Relaxed structures: Be3Ru on amorphous HfO2

The learned potential PET-MAD made the oxide and the electrode by melting and quenching. DFT then relaxed the atoms toward forces of 0.1 eV/Å.

A periodic stack of oxide and electrode (Be96Hf42O84Ru32), relaxed in r2SCAN:
254
Lattice="10.5 0 0 0 10.5 0 0 0 26.7857" pbc="T T T"
O 4.594 0.403 0.072
Hf 3.595 7.379 0.382
Hf 3.466 2.033 0.521
O 7.072 0.383 0.797
O 9.096 3.479 0.846
O 1.692 1.175 0.967
O 9.35 6.743 1.038
O 5.538 7.887 1.01
O 0.589 9.362 1.122
O 6.952 5.64 1.165
O 1.784 6.783 1.256
O 5.294 3.012 1.449
O 4.288 5.634 1.426
Hf 7.338 2.371 1.484
O 3.341 9.108 1.524
Hf 5.388 9.807 1.683
Hf 9.054 9.929 1.652
Hf 9.013 5.133 2.125
O 2.747 3.573 2.22
O 7.474 8.857 2.375
O 3.718 1.086 2.48
O 8.739 1.147 2.61
Hf 2.073 10.351 2.592
Hf 2.407 5.659 2.844
O 7.797 3.739 2.896
Hf 5.849 6.233 2.934
O 0.33 4.733 2.953
Hf 4.298 2.949 3.424
O 3.937 6.922 3.423
O 7.982 6.279 3.471
O 6.246 1.917 3.606
O 9.844 9.333 3.576
O 5.13 9.798 3.696
O 0.908 1.292 3.757
O 5.565 4.535 3.99
Hf 0.821 3.269 4.203
Hf 7.985 8.202 4.279
O 2.299 9.254 4.343
Hf 9.448 0.685 4.545
O 1.632 6.653 4.549
O 2.701 4.207 4.577
O 6.087 7.561 4.57
O 9.327 2.718 4.79
Hf 7.329 3.517 4.817
Hf 4.141 8.343 4.926
O 7.683 10.162 5.023
Hf 5.827 0.579 5.169
O 4.161 1.914 5.161
Hf 0.738 8.359 5.511
O 9.361 7.542 5.617
O 0.479 4.343 5.936
O 10.428 10.302 6.084
O 6.882 2.103 6.19
O 7.727 4.947 6.19
Hf 2.391 5.48 6.308
O 4.669 9.836 6.309
O 3.853 6.94 6.366
Be 3.698 2.203 6.549
Hf 9.581 5.731 6.879
O 0.942 6.823 6.925
Be 0.623 3.579 7.335
Be 6.818 5.171 7.425
Be 10.479 0.288 7.55
Be 7.193 1.997 7.684
Be 4.021 10.422 7.671
Be 4.453 6.58 7.8
Be 4.34 4.273 8.119
Be 1.004 6.511 8.528
Ru 3.311 2.311 8.59
Be 9.397 2.409 8.576
Be 1.992 0.104 8.718
Be 2.085 4.401 8.815
Be 0.396 9.001 8.771
Be 2.99 8.544 8.884
Be 5.391 1.167 8.97
Be 0.987 2.327 9.051
Ru 10.167 4.548 9.088
Be 8.651 9.5 9.069
Ru 5.87 5.538 9.261
Be 8.211 5.941 9.26
Be 5.79 3.142 9.482
Ru 7.739 1.24 9.582
Be 7.838 3.876 9.617
Be 6.294 9.783 9.632
Ru 3.057 6.314 9.73
Be 4.977 7.823 9.653
Ru 10.342 0.374 9.805
Ru 9.665 7.504 9.997
Ru 4.025 10.257 9.982
Be 1.388 7.76 10.084
Be 4.076 4.246 10.186
Be 7.157 7.691 10.199
Be 2.196 1.275 10.492
Be 9.998 2.528 10.681
Be 4.152 2.164 10.816
Be 0.879 5.812 10.752
Be 1.776 9.756 10.861
Ru 1.824 3.641 10.953
Be 7.171 5.733 11.106
Be 3.454 8.341 11.054
Be 8.032 9.565 11.133
Ru 6.052 1.009 11.356
Be 4.903 6.14 11.41
Be 7.964 2.648 11.477
Ru 9.234 4.792 11.562
Be 10.225 9.175 11.559
Ru 6.066 3.833 11.787
Ru 5.64 8.867 11.751
Be 0.768 0.851 11.992
Be 2.741 5.634 12.077
Be 3.794 3.876 12.158
Be 10.092 6.852 12.178
Ru 1.613 7.718 12.229
Ru 9.061 0.92 12.537
Be 2.486 2.08 12.535
Ru 8.032 7.387 12.467
Be 0.356 2.981 12.633
Ru 3.136 10.333 12.798
Be 7.036 10.301 12.872
Be 0.725 5.283 13.007
Be 3.84 7.437 12.964
Be 7.199 5.311 13.204
Be 5.84 7.071 13.213
Be 8.592 3.536 13.338
Be 8.867 9.33 13.266
Be 7.048 1.957 13.358
Be 0.84 9.633 13.477
Be 4.833 2.892 13.605
Be 5.264 0.674 13.661
Ru 4.64 5.294 13.797
Ru 2.32 3.899 13.889
Be 9.191 5.689 13.945
Be 6.933 8.593 13.935
Be 4.829 9.138 13.919
Be 2.396 6.289 14.082
Be 0.253 7.438 14.206
Ru 0.935 1.402 14.291
Be 2.51 8.47 14.256
Be 3.23 1.645 14.428
Be 9.098 1.947 14.725
Be 0.036 3.569 14.696
Be 6.332 4.047 14.691
Be 9.79 10.436 14.927
Ru 7.516 0.088 15.039
Be 8.668 8.307 15.064
Ru 6.978 6.558 15.157
Be 2.225 10.335 15.174
Ru 4.306 7.544 15.39
Be 6.158 1.903 15.466
Ru 8.419 4.091 15.635
Ru 4.46 0.1 15.798
Be 3.139 5.279 15.772
Ru 0.568 5.507 15.75
Be 6.155 8.85 15.8
Ru 4.281 3.175 15.886
Be 9.012 6.448 16.026
Be 2.078 7.199 15.984
Be 1.877 3.483 16.073
Be 5.249 5.46 16.194
Ru 0.262 8.672 16.189
Be 2.599 1.54 16.545
Be 8.069 1.9 16.583
Be 0.762 0.322 16.75
Ru 10.371 2.458 16.809
Be 2.672 9.065 16.827
Be 6.36 3.64 16.924
Be 9.12 0.013 16.951
Be 6.563 0.029 17.123
Be 5.966 7.234 17.168
Be 5.011 1.697 17.328
Ru 7.923 8.548 17.265
Be 4.713 8.95 17.359
Be 9.856 4.694 17.49
Be 1.83 5.387 17.579
Be 4.029 4.537 17.688
Ru 7.566 5.676 17.845
Be 8.255 3.478 17.901
Ru 3.625 6.764 17.859
Be 9.821 6.893 17.867
Be 1.353 7.505 17.914
Be 10.075 8.909 18.426
Be 9.591 2.144 18.71
Be 5.679 6.197 19.017
Be 6.446 9.07 18.982
Be 6.708 4.101 19.148
Be 3.276 8.566 19.06
Be 8.15 7.434 19.179
O 0.15 9.261 19.904
O 9.455 1.598 20.087
Hf 0.749 0.646 20.206
Hf 3.516 6.427 20.405
O 5.928 9.266 20.432
Hf 7.407 1.837 20.474
O 5.515 6.304 20.594
O 3.265 8.541 20.6
O 6.444 3.76 20.667
Hf 10.439 7.309 20.709
O 1.524 6.101 20.812
O 8.259 7.659 20.769
O 2.644 0.853 20.936
O 5.439 1.362 20.877
O 3.405 4.313 20.99
Hf 7.357 5.682 21.222
O 8.036 0.092 21.381
Hf 4.26 10.156 21.433
O 9.562 5.59 21.493
O 0.79 2.474 21.669
Hf 1.499 4.276 21.773
Hf 4.607 2.97 21.953
Hf 7.157 8.932 22.049
O 0.412 0.094 22.159
O 7.968 2.389 22.362
O 6.727 7.075 22.804
O 0.279 7.585 22.776
Hf 9.218 0.851 22.912
O 4.115 1.211 23.006
O 7.798 4.9 23.028
O 5.316 9.256 23.041
Hf 1.978 1.254 23.064
O 2.727 3.335 23.249
O 3.523 6.767 23.168
O 2.737 9.742 23.208
O 5.487 3.737 23.461
O 0.924 5.024 23.534
Hf 9.546 5.792 23.612
O 8.368 9.703 23.703
Hf 1.988 7.953 23.784
Hf 7.306 3.293 24.163
Hf 5.282 7.232 24.236
O 0.396 1.356 24.442
O 6.148 0.87 24.728
O 8.514 1.679 24.727
Hf 4.422 10.444 24.743
O 9.178 4.157 24.803
Hf 2.517 4.668 24.934
O 2.715 0.996 25.294
O 9.256 6.871 25.292
O 3.807 8.48 25.349
O 0.888 8.967 25.259
O 6.541 5.95 25.383
O 6.504 8.606 25.406
O 1.678 6.602 25.46
Hf 7.687 10.411 25.527
O 4.135 5.943 25.64
Hf 9.959 2.826 25.958
O 3.897 3.49 25.984
O 1.247 3.667 26.048
Hf 0.967 0.213 26.137
O 6.874 3.234 26.253
Hf 7.57 7.208 26.59
Hf 0.263 7.563 26.649
O 9.612 0.829 26.748
Hf 5.45 4.639 26.705
O 8.774 8.925 26.651

A periodic stack of oxide and electrode (Be96Hf42O84Ru32), relaxed in r2SCAN:
254
Lattice="10.5 0 0 0 10.5 0 0 0 26.3106" pbc="T T T"
Hf 5.936 3.895 0.038
O 8.952 7.985 0.081
Hf 0.489 7.56 0.209
Hf 0.74 0.981 0.256
Hf 2.174 4.604 0.305
O 9.605 2.282 0.575
Hf 7.774 1.244 0.707
O 7.937 5.164 0.742
O 1.55 9.277 0.718
O 5.879 2.07 0.992
O 9.47 10.426 1.12
O 0.13 4.536 1.342
O 1.96 6.643 1.411
O 4.094 9.184 1.735
O 6.957 10.144 1.849
O 7.118 7.371 1.875
O 5.734 4.586 1.989
O 1.101 1.773 2.104
Hf 8.652 8.849 2.078
O 2.592 4.267 2.243
O 10.222 7.405 2.19
O 7.865 2.709 2.343
Hf 9.845 2.951 2.619
Hf 2.372 8.494 2.726
O 4.165 1.294 2.827
Hf 7.373 5.533 2.818
Hf 5.822 2.747 3.033
Hf 0.811 5.663 3.014
Hf 5.315 10.129 3.136
Hf 2.569 2.516 3.331
O 9.243 4.941 3.435
O 1.256 9.905 3.378
O 0.879 3.74 3.874
O 9.116 9.335 3.996
O 6.483 1.202 4.198
O 9.469 1.673 4.224
O 1.772 7.117 4.158
O 3.781 8.993 4.178
O 4.258 3.323 4.275
O 6.826 4.169 4.462
O 7.715 6.797 4.488
O 6.218 8.995 4.524
Hf 0.199 0.138 4.777
O 1.627 1.678 5.058
O 4.935 6.136 5.245
Hf 7.899 8.694 5.531
Hf 7.823 1.964 5.615
O 0.327 5.514 5.577
Hf 8.765 5.524 5.65
Hf 4.712 7.96 5.673
Hf 4.912 4.262 5.888
Hf 0.96 3.439 5.982
O 9.206 3.535 5.974
O 8.467 0.093 6.228
O 2.812 4.283 6.173
Hf 1.1 7.31 6.264
O 9.415 7.458 6.258
O 0.762 9.372 6.277
O 6.144 2.7 6.47
O 3.038 7.761 6.85
O 6.36 8.155 6.899
Be 9.273 3.659 7.557
Be 2.858 4.055 7.69
Be 8.735 0.367 7.784
Be 9.266 7.297 7.825
Be 0.562 9.524 7.816
Be 6.289 2.593 7.987
Be 6.88 7.498 8.237
Be 2.666 7.822 8.382
Be 3.696 1.969 8.459
Ru 0.755 2.643 8.525
Be 0.625 5.061 8.484
Be 6.168 5.469 8.883
Ru 8.304 5.5 8.866
Ru 8.448 2.264 9.021
Be 9.498 9.165 9.068
Ru 4.582 3.951 9.202
Ru 0.506 7.197 9.235
Be 5.042 8.779 9.182
Be 10.302 0.572 9.313
Be 4.428 6.467 9.254
Be 3.63 10.26 9.437
Be 1.925 1.038 9.618
Be 2.447 3.451 9.563
Be 9.752 3.981 9.579
Be 2.546 5.739 9.68
Ru 5.799 0.93 9.757
Be 6.92 3.606 9.827
Be 7.088 9.309 9.756
Be 8.472 7.589 9.906
Be 8.361 0.378 10.066
Be 1.297 9.315 10.115
Ru 6.16 7.342 10.461
Ru 3.208 7.934 10.523
Be 4.009 2.102 10.552
Be 10.167 2.323 10.768
Ru 1.003 4.531 10.897
Be 9.584 6.001 10.92
Be 7.158 5.407 11.041
Be 4.902 5.549 11.139
Be 5.061 9.368 11.21
Be 7.378 1.901 11.289
Be 3.437 4.074 11.269
Ru 9.627 9.379 11.319
Be 1.797 2.378 11.386
Ru 3.034 0.254 11.522
Be 0.691 0.513 11.502
Be 0.982 7.061 11.517
Ru 8.676 3.945 11.551
Ru 5.698 3.329 11.71
Be 7.153 10.229 11.735
Be 5.328 1.001 11.936
Be 2.713 5.942 11.86
Be 7.769 7.977 12.059
Be 9.124 0.939 12.384
Be 1.463 9.027 12.418
Be 3.632 2.329 12.541
Be 4.383 7.164 12.588
Be 6.269 6.386 12.671
Be 0.158 5.345 12.809
Be 3.581 9.012 12.842
Be 8.493 5.882 12.892
Be 2.086 4.199 13.011
Ru 0.236 2.77 13.126
Ru 9.869 7.643 13.114
Be 1.891 1.169 13.21
Be 8.227 2.603 13.238
Ru 5.993 8.766 13.343
Ru 4.219 4.975 13.371
Be 8.371 9.664 13.402
Be 0.042 10.258 13.571
Ru 6.71 1.042 13.737
Be 4.188 0.538 13.815
Be 5.181 2.817 13.801
Ru 2.099 6.937 13.834
Ru 6.895 4.506 13.873
Be 9.181 4.191 14.095
Be 5.498 6.464 14.517
Ru 2.218 9.861 14.615
Ru 2.982 2.629 14.661
Be 7.68 6.897 14.658
Be 3.973 8.196 14.704
Be 0.782 4.385 14.796
Be 9.924 6.155 14.791
Ru 9.145 1.122 14.925
Be 1.008 1.461 15.073
Be 0.394 8.062 15.069
Be 2.743 4.89 15.206
Be 7.684 2.972 15.318
Be 5.659 10.155 15.297
Be 4.828 4.154 15.455
Ru 8.024 9.15 15.523
Be 5.035 1.804 15.562
Be 10.05 2.937 15.614
Be 5.862 8.191 15.565
Be 0.033 10.148 15.716
Be 6.567 5.224 16.033
Be 7.143 0.944 16.137
Be 2.267 7.963 16.143
Ru 4.004 6.408 16.216
Be 3.017 1.068 16.407
Ru 8.772 4.829 16.359
Be 1.818 3.181 16.54
Ru 1.016 5.965 16.467
Be 9.098 7.195 16.513
Ru 4.197 9.22 16.99
Be 8.84 0.053 17.101
Be 8.671 2.4 17.117
Be 4.016 3.013 17.067
Be 1.97 9.955 17.107
Ru 6.741 7.152 17.209
Ru 6.412 2.994 17.269
Be 6.558 9.544 17.316
Be 5.176 0.871 17.406
Ru 0.383 1.373 17.413
Be 0.074 3.892 17.41
Ru 0.151 8.744 17.373
Be 2.76 4.919 17.477
Be 5.118 4.976 17.555
Be 7.272 5.106 18.146
Be 9.958 5.938 18.125
Be 8.455 8.536 18.217
Be 4.643 7.207 18.304
Be 2.345 8.215 18.37
Be 7.14 1.023 18.491
Be 2.207 2.371 18.463
Be 9.875 10.431 18.824
Be 4.451 9.759 18.955
Be 9.805 2.349 19.063
O 7.255 5.177 19.746
O 10.13 5.994 19.705
Hf 1.749 0.09 19.866
O 2.7 1.915 19.898
O 4.739 6.891 19.878
Hf 6.828 7.145 19.892
Hf 0.086 7.962 19.918
O 8.513 8.326 19.934
Hf 6.97 3.257 19.959
O 6.962 1.106 20.133
O 2.168 8.312 20.053
O 9.149 3.162 20.151
O 10.138 10.173 20.311
O 3.906 10.056 20.374
O 5.039 2.963 20.812
O 6.175 8.973 20.822
Hf 10.454 4.528 21.037
Hf 8.039 10.051 21.095
Hf 5.078 0.976 21.278
O 1.973 5.027 21.256
Hf 4.082 8.053 21.317
Hf 3.004 3.281 21.447
O 0.939 2.775 21.652
O 7.798 6.452 21.927
O 1.5 0.041 21.993
O 0.039 8.123 22.012
O 8.875 1.134 22.275
O 7.291 3.664 22.31
O 3.68 1.61 22.585
O 5.021 6.27 22.63
O 6.433 0.662 22.666
O 10.337 5.488 22.743
O 2.626 7.344 22.727
Hf 0.146 1.48 22.94
O 8.203 9.201 22.865
O 4.788 8.885 23.037
Hf 6.739 5.368 23.223
Hf 9.044 7.341 23.268
O 2.788 3.822 23.44
Hf 1.772 5.586 23.45
Hf 1.37 9.043 23.374
Hf 7.59 2.186 23.713
O 9.6 2.85 24.035
Hf 6.423 9.613 24.116
O 7.11 7.63 24.219
O 5.648 3.01 24.301
Hf 4.378 7.216 24.364
O 0.613 0.234 24.493
O 0.175 7.919 24.499
Hf 3.829 2.204 24.619
O 8.411 5.627 24.552
O 2.836 8.691 24.811
O 4.864 0.409 24.917
O 7.592 0.512 25.098
O 2.987 5.968 25.074
O 5.757 5.695 25.233
O 0.594 5.601 25.417
O 7.689 3.086 25.614
O 1.161 3.046 25.743
O 5.39 8.444 25.713
Hf 9.611 4.095 25.752
O 2.749 1.06 26.074
O 3.904 3.624 26.119
Hf 7.288 6.89 26.155
Hf 3.707 9.804 26.177

A periodic stack of oxide and electrode (Be96Hf42O84Ru32), relaxed in r2SCAN:
254
Lattice="10.5 0 0 0 10.5 0 0 0 26.8034" pbc="T T T"
O 7.211 0.902 0.031
Hf 3.171 2.041 0.006
O 10.111 0.148 0.141
O 6.513 4.919 0.15
O 8.799 3.409 0.526
O 4.826 8.706 0.679
Hf 6.885 2.877 0.771
Hf 6.225 7.041 0.969
Hf 5.719 0.036 1.122
O 10.257 5.358 1.08
O 2.232 8.539 1.132
O 4.909 2.286 1.232
O 4.203 6.392 1.339
O 7.362 9.065 1.292
O 2.391 0.809 1.408
O 10.144 8.173 1.633
Hf 0.315 3.523 1.825
Hf 1.029 6.757 1.776
Hf 0.708 10.103 1.781
Hf 4.288 4.312 2.048
O 7.971 6.316 1.967
O 2.462 3.26 2.08
O 10.474 1.595 2.298
O 6.382 4.134 2.493
Hf 3.844 8.334 2.586
O 7.022 1.31 2.66
O 4.613 10.352 2.85
O 5.768 7.626 2.926
Hf 8.464 8.274 2.991
O 9.567 10.021 3.133
O 0.822 5.057 3.286
O 2.238 7.279 3.328
Hf 2.693 1.523 3.446
O 9.168 3.436 3.402
Hf 8.863 1.356 3.657
Hf 7.81 4.928 3.662
O 4.043 5.372 3.705
O 1.671 10.18 3.659
O 4.507 2.687 3.86
O 7.165 9.553 4.134
Hf 5.721 0.792 4.418
O 7.702 6.851 4.409
O 1.336 2.445 4.519
O 9.973 7.873 4.488
O 4.07 8.405 4.692
Hf 6.05 8.064 4.994
O 3.704 0.796 5.14
Hf 0.723 4.186 5.133
O 6.684 4.285 5.236
Hf 2.823 6.716 5.154
Hf 4.628 4.186 5.256
Hf 0.382 9.547 5.252
O 9.686 0.75 5.433
O 7.299 1.766 5.359
O 2.576 4.706 5.646
O 9.346 5.067 5.584
O 4.722 6.289 6.003
O 1.978 8.336 5.964
O 5.625 9.935 6.085
Be 7.335 3.197 6.223
Hf 8.95 7.063 6.253
Hf 3.481 9.838 6.47
O 7.06 7.61 6.623
O 9.716 8.884 6.814
O 4.706 3.044 6.895
O 1.474 10.432 7.002
Hf 8.423 0.907 7.148
Be 9.452 4.625 7.191
Be 4.775 6.323 7.509
Be 5.915 10.181 7.688
Be 3.711 2.271 7.815
Be 1.786 1.08 7.985
Be 5.817 3.249 8.026
Be 1.375 4.312 8.093
Be 6.863 7.46 8.128
Be 0.53 6.295 8.241
Be 10.008 8.413 8.278
Be 1.745 9.45 8.416
Be 10.413 2.525 8.544
Ru 8.139 3.164 8.473
Be 6.972 5.416 8.877
Be 2.682 6.543 8.887
Ru 4.003 0.251 8.991
Ru 7.819 9.643 8.983
Ru 8.938 6.524 9.07
Be 5.313 8.702 9.148
Be 3.481 4.454 9.229
Be 6.473 1.423 9.333
Be 9.972 4.499 9.251
Ru 2.003 2.623 9.473
Ru 4.94 6.282 9.544
Be 8.903 1.28 9.616
Be 4.385 2.438 9.803
Be 3.328 8.447 9.799
Be 10.016 9.84 9.818
Ru 1.051 7.99 9.917
Ru 5.947 3.867 10.131
Be 6.946 7.718 10.116
Ru 1.264 5.266 10.307
Be 2.11 10.227 10.388
Be 8.125 4.464 10.473
Be 6.314 10.014 10.596
Be 0.494 1.137 10.695
Be 7.573 2.471 11.036
Ru 9.91 3.066 11.008
Be 9.206 8.049 11.005
Be 3.18 1.558 11.101
Be 3.052 6.614 11.073
Be 9.656 5.711 11.261
Be 4.123 10.05 11.296
Ru 8.613 0.189 11.544
Ru 3.522 4.063 11.509
Ru 7.295 6.162 11.616
Ru 5.058 8.021 11.556
Ru 5.506 1.478 11.698
Be 0.447 9.505 11.691
Be 5.1 5.649 11.821
Be 1.524 2.659 12.004
Be 2.467 8.544 12.003
Be 7.384 8.539 12.059
Be 5.949 3.695 12.388
Be 0.716 4.662 12.511
Ru 0.555 7.132 12.504
Be 5.959 9.967 12.597
Be 8.88 2.096 12.743
Be 8.491 4.321 12.738
Be 0.112 0.97 12.769
Ru 2.449 0.435 12.863
Be 2.589 5.693 13.004
Be 4.001 2.15 13.124
Be 9.247 9.091 13.108
Be 4.089 9.152 13.282
Be 7.052 1.089 13.476
Be 6.495 5.375 13.646
Be 4.315 6.955 13.555
Be 4.362 4.632 13.726
Be 5.982 8.29 13.762
Be 0.874 9.396 13.799
Be 9.725 5.65 14.019
Ru 8.069 7.288 13.981
Ru 2.454 3.364 14.065
Ru 10.224 3.378 14.101
Be 2.098 7.605 14.324
Ru 5.09 0.192 14.514
Ru 9.172 0.701 14.511
Be 7.922 2.759 14.466
Be 1.234 5.413 14.547
Be 1.093 1.022 14.646
Ru 5.653 2.87 14.61
Be 10.437 7.578 14.581
Be 7.343 9.711 14.61
Be 2.764 9.834 14.889
Be 3.254 1.503 15.208
Ru 7.94 4.821 15.279
Be 6.095 6.73 15.271
Be 9.163 8.987 15.277
Ru 3.374 6.02 15.43
Be 4.697 8.468 15.606
Be 5.525 4.862 15.701
Be 7.181 1.168 15.761
Be 3.78 3.654 15.811
Be 1.222 2.849 15.861
Be 9.204 2.821 16.075
Be 10.362 4.712 16.076
Be 7.396 8.046 16.122
Ru 0.826 9.377 16.215
Be 10.253 1.008 16.411
Be 1.167 6.751 16.376
Ru 9.408 6.9 16.52
Be 2.828 8.131 16.563
Be 6.029 10.089 16.629
Be 4.973 1.805 16.697
Be 6.73 3.427 16.671
Be 2.143 4.622 16.931
Ru 3.673 10.271 16.883
Be 1.69 0.934 17.111
Ru 8.413 9.919 17.095
Be 4.707 6.511 17.159
Be 8.748 4.51 17.406
Ru 6.871 5.963 17.48
Be 2.956 2.462 17.579
Be 5.978 8.237 17.676
Be 8.809 1.518 17.811
Ru 4.489 4.159 17.802
Ru 0.406 2.884 17.867
Be 10.243 8.47 17.941
Be 0.234 5.424 18.111
Be 10.46 0.153 18.301
Be 8.101 7.887 18.327
Be 1.988 9.721 18.305
Be 4.394 0.39 18.715
Be 6.58 4.17 18.816
Be 2.485 3.988 19.066
O 0.273 5.94 19.589
Be 4.704 2.775 19.686
Hf 8.588 5.673 19.753
O 4.738 1.198 19.923
O 8.602 7.751 19.878
O 7.419 3.882 20.07
Hf 1.123 1.936 20.262
O 2.008 3.912 20.632
O 6.032 9.388 20.904
O 9.997 1.888 21.237
O 4.829 3.271 21.215
O 7.066 6.161 21.318
Hf 1.087 5.777 21.397
Hf 7.479 8.212 21.402
Hf 5.079 0.34 21.697
Hf 6.509 4.308 21.805
O 9.632 5.335 21.774
O 3.135 5.894 21.872
O 2.526 1.752 22.105
O 3.482 9.478 22.133
O 8.863 9.776 22.051
Hf 3.258 3.782 22.474
O 1.121 7.588 22.475
Hf 8.832 1.268 22.72
O 6.78 0.923 22.754
O 7.916 3.272 22.763
Hf 3.474 7.556 22.981
O 5.47 7.637 23.086
O 1.238 4.627 23.247
O 8.404 7.602 23.168
O 5.117 4.621 23.305
Hf 10.14 8.726 23.275
Hf 9.396 4.485 23.541
O 0.49 0.112 23.578
Hf 2.604 0.212 23.551
O 4.52 0.844 23.693
O 10.037 2.637 24.001
O 3.222 3.429 24.54
Hf 6.883 7.325 24.462
O 7.708 5.343 24.583
O 2.94 8.778 24.649
O 3.175 6.177 24.658
O 8.645 0.628 24.76
Hf 6.221 0.876 24.831
O 6.785 9.328 25.091
O 9.885 8.591 25.192
Hf 5.069 4.599 25.29
Hf 1.756 4.763 25.313
O 10.207 5.215 25.282
O 2.111 0.969 25.381
Hf 0.128 1.352 25.385
O 6.131 2.849 25.525
O 5.308 6.755 25.771
O 4.665 0.58 26.263
Hf 3.352 7.588 26.26
Hf 8.494 9.494 26.278
O 7.868 7.315 26.355
O 1.079 3.02 26.557
Hf 8.663 5.397 26.629
O 3.68 4.172 26.771
O 1.845 6.288 26.77
